Relaxed crystal structures

Zr2Ru3Sb2 (R3m), no spin, relaxed in r2SCAN+rVV10:
{"group": "R3m", "cell": {"a": 4.491, "c": 21.887}, "sites": [["Zr", "3a", 0, 0, 0], ["Zr", "3a", 0, 0, 0.508], ["Sb", "3a", 0, 0, 0.2512], ["Sb", "3a", 0, 0, 0.7591], ["Ru", "3a", 0, 0, 0.1264], ["Ru", "3a", 0, 0, 0.6325], ["Ru", "3a", 0, 0, 0.3808]]}

LaZrSb (I4/mmm), relaxed in r2SCAN+rVV10:
{"group": "I4/mmm", "cell": {"a": 4.366, "c": 17.593}, "sites": [["La", "4e", 0, 0, 0.1786], ["Zr", "4c", 0, 0.5, 0], ["Sb", "4e", 0, 0, 0.3785]]}

ZrGeAs (P4/nmm), relaxed in r2SCAN+rVV10:
{"group": "P4/nmm", "origin": 2, "cell": {"a": 3.675, "c": 8.33}, "sites": [["Ge", "2a", 0.75, 0.25, 0], ["Zr", "2c", 0.25, 0.25, 0.2705], ["As", "2c", 0.25, 0.25, 0.6181]]}

ZrAlSb (P4/nmm), relaxed in r2SCAN+rVV10:
{"group": "P4/nmm", "origin": 2, "cell": {"a": 3.977, "c": 8.3}, "sites": [["Al", "2a", 0.75, 0.25, 0], ["Zr", "2c", 0.25, 0.25, 0.2731], ["Sb", "2c", 0.25, 0.25, 0.6504]]}

ZrSnGe (P4/nmm), relaxed in r2SCAN+rVV10:
{"group": "P4/nmm", "origin": 2, "cell": {"a": 3.754, "c": 9.027}, "sites": [["Ge", "2a", 0.75, 0.25, 0], ["Zr", "2c", 0.25, 0.25, 0.2365], ["Sn", "2c", 0.25, 0.25, 0.5892]]}

ZrGeSb (I4/mmm), relaxed in r2SCAN+rVV10:
{"group": "I4/mmm", "cell": {"a": 3.84, "c": 17.064}, "sites": [["Ge", "4c", 0, 0.5, 0], ["Zr", "4e", 0, 0, 0.1226], ["Sb", "4e", 0, 0, 0.3058]]}

ZrVGe (I4/mmm), relaxed in r2SCAN+rVV10:
{"group": "I4/mmm", "cell": {"a": 3.746, "c": 14.514}, "sites": [["V", "4c", 0, 0.5, 0], ["Zr", "4e", 0, 0, 0.1764], ["Ge", "4e", 0, 0, 0.3722]]}
